Relaxed structures from a DFT study of SiF2I adsorbed on Si-terminated tetragonal MoSi2(112)

They can include metastable forms and reference structures, such as a clean host or a free molecule. Learned potentials proposed many of the starting structures, and made any amorphous part.

A slab (F2IMo24Si61), relaxed in rev-vdW-DF2 with the first 48 atoms held:
88
Lattice="12.8556 0 0 -3.222 9.6417 0 0 0 25" pbc="T T F"
Si 3.178 3.18 6
Si 9.606 3.18 6
Si -0.039 6.394 6
Si 6.389 6.394 6
Si 3.172 9.608 6
Si 9.6 9.608 6
Si 5.609 2.397 6.673
Si 12.036 2.397 6.673
Si 2.392 5.611 6.673
Si 8.82 5.611 6.673
Si -0.825 8.825 6.673
Si 5.603 8.825 6.673
Mo 1.581 1.583 7.321
Mo 8.009 1.583 7.321
Mo 4.793 4.797 7.321
Mo 11.22 4.797 7.321
Mo 1.576 8.011 7.321
Mo 8.004 8.011 7.321
Si 3.982 0.769 7.968
Si 10.41 0.769 7.968
Si 0.765 3.983 7.968
Si 7.193 3.983 7.968
Si 3.977 7.197 7.968
Si 10.404 7.197 7.968
Si 3.196 3.199 8.641
Si 9.624 3.199 8.641
Si -0.02 6.413 8.641
Si 6.407 6.413 8.641
Si 3.191 9.627 8.641
Si 9.619 9.627 8.641
Mo 5.597 2.385 9.289
Mo 12.024 2.385 9.289
Mo 2.38 5.599 9.289
Mo 8.808 5.599 9.289
Mo -0.836 8.813 9.289
Mo 5.591 8.813 9.289
Si 1.57 1.571 9.937
Si 7.997 1.571 9.937
Si 4.781 4.785 9.937
Si 11.209 4.785 9.937
Si 1.564 7.999 9.937
Si 7.992 7.999 9.937
Si 4 0.787 10.609
Si 10.428 0.787 10.609
Si 0.784 4.001 10.609
Si 7.212 4.001 10.609
Si 3.995 7.215 10.609
Si 10.423 7.215 10.609
Mo 3.181 3.197 11.258
Mo 9.616 3.197 11.26
Mo -0.029 6.407 11.272
Mo 6.403 6.401 11.261
Mo 3.194 9.609 11.253
Mo 9.613 9.612 11.264
Si 5.611 2.393 11.839
Si 2.387 5.617 11.846
Si 5.607 8.829 11.849
Si 12.031 2.411 11.852
Si 8.833 5.61 11.938
Si -0.834 8.834 11.86
Si 1.602 1.557 12.74
Si 8.015 1.565 12.738
Si 4.792 4.779 12.714
Si 1.596 8.016 12.72
Si 8.022 7.986 12.74
Si 11.21 4.798 12.758
Mo 4.035 0.809 13.123
Mo 7.2 3.998 13.13
Mo 10.451 0.802 13.169
Mo 0.807 4.02 13.179
Mo 4.016 7.232 13.176
Mo -2.379 7.266 13.25
Si 9.662 3.147 13.844
Si 6.425 6.372 13.847
Si 3.212 3.125 13.862
Si 0.007 6.353 13.855
Si 3.203 9.594 13.857
Si 9.643 9.571 13.852
Si -0.548 2.254 14.329
Si 5.743 2.351 14.311
Si 2.618 5.5 14.315
Si 5.786 8.76 14.329
Si -0.441 8.688 14.424
Si 8.77 5.319 14.553
Si 10.075 6.82 15.688
F -1.763 6.033 16.662
F 9.244 7.794 16.666
I -0.27 9.086 16.901

A slab (F2IMo24Si61), relaxed in rev-vdW-DF2 with the first 48 atoms held:
88
Lattice="12.8556 0 0 -3.222 9.6417 0 0 0 25" pbc="T T F"
Si 3.178 3.18 6
Si 9.606 3.18 6
Si -0.039 6.394 6
Si 6.389 6.394 6
Si 3.172 9.608 6
Si 9.6 9.608 6
Si 5.609 2.397 6.673
Si 12.036 2.397 6.673
Si 2.392 5.611 6.673
Si 8.82 5.611 6.673
Si -0.825 8.825 6.673
Si 5.603 8.825 6.673
Mo 1.581 1.583 7.321
Mo 8.009 1.583 7.321
Mo 4.793 4.797 7.321
Mo 11.22 4.797 7.321
Mo 1.576 8.011 7.321
Mo 8.004 8.011 7.321
Si 3.982 0.769 7.968
Si 10.41 0.769 7.968
Si 0.765 3.983 7.968
Si 7.193 3.983 7.968
Si 3.977 7.197 7.968
Si 10.404 7.197 7.968
Si 3.196 3.199 8.641
Si 9.624 3.199 8.641
Si -0.02 6.413 8.641
Si 6.407 6.413 8.641
Si 3.191 9.627 8.641
Si 9.619 9.627 8.641
Mo 5.597 2.385 9.289
Mo 12.024 2.385 9.289
Mo 2.38 5.599 9.289
Mo 8.808 5.599 9.289
Mo -0.836 8.813 9.289
Mo 5.591 8.813 9.289
Si 1.57 1.571 9.937
Si 7.997 1.571 9.937
Si 4.781 4.785 9.937
Si 11.209 4.785 9.937
Si 1.564 7.999 9.937
Si 7.992 7.999 9.937
Si 4 0.787 10.609
Si 10.428 0.787 10.609
Si 0.784 4.001 10.609
Si 7.212 4.001 10.609
Si 3.995 7.215 10.609
Si 10.423 7.215 10.609
Mo 3.189 3.188 11.261
Mo 9.626 3.186 11.257
Mo -0.027 6.404 11.262
Mo 6.398 6.408 11.262
Mo 3.186 9.621 11.268
Mo 9.609 9.617 11.264
Si 12.032 2.406 11.846
Si 2.391 5.617 11.843
Si 8.825 5.616 11.844
Si -0.829 8.83 11.847
Si 5.6 8.832 11.846
Si 5.611 2.401 11.854
Si 1.591 1.568 12.726
Si 8.015 1.585 12.738
Si 4.81 4.777 12.74
Si 11.23 4.783 12.734
Si 1.587 7.994 12.728
Si 8.012 7.993 12.721
Mo 7.234 4.012 13.141
Mo 4.016 0.8 13.162
Mo 10.446 0.803 13.17
Mo 0.812 4.02 13.171
Mo -2.412 7.233 13.174
Mo 4.018 7.237 13.172
Si 3.238 3.13 13.855
Si 9.641 3.146 13.862
Si 6.426 6.337 13.873
Si 0.002 6.355 13.863
Si 3.19 9.586 13.861
Si 9.638 9.566 13.864
Si -0.59 2.286 14.313
Si 2.639 5.49 14.309
Si 8.987 5.518 14.306
Si -0.588 8.718 14.314
Si 5.828 8.708 14.312
Si 5.829 2.283 14.426
Si 5.727 2.485 16.759
F 7.195 2.458 17.41
I 4.697 4.646 17.402
F 4.909 1.323 17.503

A slab (F2IMo24Si61), relaxed in rev-vdW-DF2 with the first 48 atoms held:
88
Lattice="12.8556 0 0 -3.222 9.6417 0 0 0 25" pbc="T T F"
Si 3.178 3.18 6
Si 9.606 3.18 6
Si -0.039 6.394 6
Si 6.389 6.394 6
Si 3.172 9.608 6
Si 9.6 9.608 6
Si 5.609 2.397 6.673
Si 12.036 2.397 6.673
Si 2.392 5.611 6.673
Si 8.82 5.611 6.673
Si -0.825 8.825 6.673
Si 5.603 8.825 6.673
Mo 1.581 1.583 7.321
Mo 8.009 1.583 7.321
Mo 4.793 4.797 7.321
Mo 11.22 4.797 7.321
Mo 1.576 8.011 7.321
Mo 8.004 8.011 7.321
Si 3.982 0.769 7.968
Si 10.41 0.769 7.968
Si 0.765 3.983 7.968
Si 7.193 3.983 7.968
Si 3.977 7.197 7.968
Si 10.404 7.197 7.968
Si 3.196 3.199 8.641
Si 9.624 3.199 8.641
Si -0.02 6.413 8.641
Si 6.407 6.413 8.641
Si 3.191 9.627 8.641
Si 9.619 9.627 8.641
Mo 5.597 2.385 9.289
Mo 12.024 2.385 9.289
Mo 2.38 5.599 9.289
Mo 8.808 5.599 9.289
Mo -0.836 8.813 9.289
Mo 5.591 8.813 9.289
Si 1.57 1.571 9.937
Si 7.997 1.571 9.937
Si 4.781 4.785 9.937
Si 11.209 4.785 9.937
Si 1.564 7.999 9.937
Si 7.992 7.999 9.937
Si 4 0.787 10.609
Si 10.428 0.787 10.609
Si 0.784 4.001 10.609
Si 7.212 4.001 10.609
Si 3.995 7.215 10.609
Si 10.423 7.215 10.609
Mo 3.173 3.195 11.306
Mo 9.617 3.187 11.266
Mo -0.021 6.381 11.271
Mo 6.396 6.397 11.26
Mo 3.183 9.614 11.268
Mo 9.611 9.625 11.26
Si 12.016 2.413 11.833
Si 2.372 5.645 11.846
Si 5.605 8.835 11.845
Si 5.608 2.39 11.864
Si 8.821 5.612 11.852
Si -0.809 8.815 11.864
Si 4.866 4.778 12.639
Si 1.592 1.552 12.697
Si 8.024 1.563 12.723
Si 11.213 4.772 12.746
Si 1.607 8.003 12.748
Si 8.003 7.976 12.71
Mo 4.024 0.798 13.175
Mo 10.449 0.799 13.164
Mo 7.241 4.024 13.174
Mo -2.408 7.229 13.155
Mo 4.05 7.252 13.166
Mo 0.792 4.037 13.303
Si -0.005 6.446 13.81
Si 9.637 9.506 13.824
Si 3.198 3.047 13.919
Si 9.65 3.132 13.875
Si 6.451 6.354 13.867
Si 3.221 9.557 13.876
Si -0.516 2.109 14.333
Si 5.916 2.245 14.343
Si 2.953 5.366 14.251
Si 9.073 5.492 14.344
Si 5.877 8.705 14.32
Si -0.645 8.761 14.389
Si 0.399 4.388 15.707
F -0.903 5.094 16.359
F 1.568 4.881 16.719
I -0.186 2.035 16.997

A slab (F2IMo24Si61), relaxed in rev-vdW-DF2 with the first 48 atoms held:
88
Lattice="12.8556 0 0 -3.222 9.6417 0 0 0 25" pbc="T T F"
Si 3.178 3.18 6
Si 9.606 3.18 6
Si -0.039 6.394 6
Si 6.389 6.394 6
Si 3.172 9.608 6
Si 9.6 9.608 6
Si 5.609 2.397 6.673
Si 12.036 2.397 6.673
Si 2.392 5.611 6.673
Si 8.82 5.611 6.673
Si -0.825 8.825 6.673
Si 5.603 8.825 6.673
Mo 1.581 1.583 7.321
Mo 8.009 1.583 7.321
Mo 4.793 4.797 7.321
Mo 11.22 4.797 7.321
Mo 1.576 8.011 7.321
Mo 8.004 8.011 7.321
Si 3.982 0.769 7.968
Si 10.41 0.769 7.968
Si 0.765 3.983 7.968
Si 7.193 3.983 7.968
Si 3.977 7.197 7.968
Si 10.404 7.197 7.968
Si 3.196 3.199 8.641
Si 9.624 3.199 8.641
Si -0.02 6.413 8.641
Si 6.407 6.413 8.641
Si 3.191 9.627 8.641
Si 9.619 9.627 8.641
Mo 5.597 2.385 9.289
Mo 12.024 2.385 9.289
Mo 2.38 5.599 9.289
Mo 8.808 5.599 9.289
Mo -0.836 8.813 9.289
Mo 5.591 8.813 9.289
Si 1.57 1.571 9.937
Si 7.997 1.571 9.937
Si 4.781 4.785 9.937
Si 11.209 4.785 9.937
Si 1.564 7.999 9.937
Si 7.992 7.999 9.937
Si 4 0.787 10.609
Si 10.428 0.787 10.609
Si 0.784 4.001 10.609
Si 7.212 4.001 10.609
Si 3.995 7.215 10.609
Si 10.423 7.215 10.609
Mo 3.19 3.19 11.262
Mo 9.613 3.195 11.26
Mo -0.029 6.403 11.263
Mo 6.401 6.405 11.264
Mo 3.185 9.619 11.267
Mo 9.62 9.615 11.258
Si 5.609 2.403 11.846
Si 12.04 2.403 11.844
Si 2.387 5.618 11.847
Si 8.816 5.619 11.844
Si -0.828 8.831 11.848
Si 5.608 8.827 11.852
Si 1.59 1.569 12.728
Si 8.028 1.567 12.734
Si 4.803 4.783 12.727
Si 11.228 4.781 12.726
Si 1.584 7.998 12.734
Si 8.004 8.012 12.751
Mo 10.45 0.8 13.139
Mo 4.025 0.805 13.169
Mo 0.805 4.019 13.175
Mo 7.234 4.024 13.176
Mo -2.415 7.231 13.165
Mo 4.011 7.229 13.163
Si 3.216 3.144 13.861
Si 9.646 3.131 13.866
Si -0.002 6.363 13.862
Si 6.408 6.383 13.855
Si 3.228 9.565 13.867
Si 9.628 9.571 13.871
Si -0.648 2.3 14.305
Si 5.818 2.302 14.315
Si 2.62 5.513 14.315
Si 9.031 5.509 14.312
Si -0.628 8.735 14.319
Si 5.804 8.73 14.424
Si 5.932 8.79 16.759
F 8.691 0.568 17.349
I 8.28 8.424 17.441
F 5.038 7.696 17.518

A slab (F2IMo24Si61), relaxed in rev-vdW-DF2 with the first 48 atoms held:
88
Lattice="12.8556 0 0 -3.222 9.6417 0 0 0 25" pbc="T T F"
Si 3.178 3.18 6
Si 9.606 3.18 6
Si -0.039 6.394 6
Si 6.389 6.394 6
Si 3.172 9.608 6
Si 9.6 9.608 6
Si 5.609 2.397 6.673
Si 12.036 2.397 6.673
Si 2.392 5.611 6.673
Si 8.82 5.611 6.673
Si -0.825 8.825 6.673
Si 5.603 8.825 6.673
Mo 1.581 1.583 7.321
Mo 8.009 1.583 7.321
Mo 4.793 4.797 7.321
Mo 11.22 4.797 7.321
Mo 1.576 8.011 7.321
Mo 8.004 8.011 7.321
Si 3.982 0.769 7.968
Si 10.41 0.769 7.968
Si 0.765 3.983 7.968
Si 7.193 3.983 7.968
Si 3.977 7.197 7.968
Si 10.404 7.197 7.968
Si 3.196 3.199 8.641
Si 9.624 3.199 8.641
Si -0.02 6.413 8.641
Si 6.407 6.413 8.641
Si 3.191 9.627 8.641
Si 9.619 9.627 8.641
Mo 5.597 2.385 9.289
Mo 12.024 2.385 9.289
Mo 2.38 5.599 9.289
Mo 8.808 5.599 9.289
Mo -0.836 8.813 9.289
Mo 5.591 8.813 9.289
Si 1.57 1.571 9.937
Si 7.997 1.571 9.937
Si 4.781 4.785 9.937
Si 11.209 4.785 9.937
Si 1.564 7.999 9.937
Si 7.992 7.999 9.937
Si 4 0.787 10.609
Si 10.428 0.787 10.609
Si 0.784 4.001 10.609
Si 7.212 4.001 10.609
Si 3.995 7.215 10.609
Si 10.423 7.215 10.609
Mo 3.198 3.186 11.257
Mo 9.616 3.188 11.26
Mo -0.03 6.408 11.262
Mo 6.401 6.404 11.262
Mo 3.182 9.617 11.264
Mo 9.614 9.621 11.268
Si 5.604 2.406 11.847
Si 2.397 5.616 11.844
Si 8.819 5.617 11.843
Si -0.828 8.832 11.846
Si 5.599 8.83 11.847
Si 12.039 2.401 11.854
Si 1.587 1.585 12.738
Si 8.019 1.568 12.726
Si 4.802 4.783 12.734
Si 11.238 4.776 12.74
Si 1.584 7.992 12.721
Si 8.015 7.994 12.727
Mo 0.807 4.012 13.142
Mo 4.019 0.803 13.17
Mo 10.444 0.801 13.162
Mo 7.24 4.02 13.171
Mo -2.409 7.237 13.172
Mo 4.016 7.233 13.174
Si 3.213 3.146 13.861
Si 9.665 3.129 13.855
Si -0.001 6.336 13.873
Si 6.43 6.354 13.863
Si 3.21 9.565 13.864
Si 9.617 9.585 13.86
Si 5.841 2.284 14.312
Si 2.562 5.516 14.306
Si 9.071 5.487 14.309
Si -0.599 8.707 14.312
Si 5.843 8.716 14.314
Si -0.596 2.28 14.426
Si -0.701 2.478 16.759
F 0.766 2.483 17.41
I 11.078 4.616 17.404
F 11.361 1.298 17.502
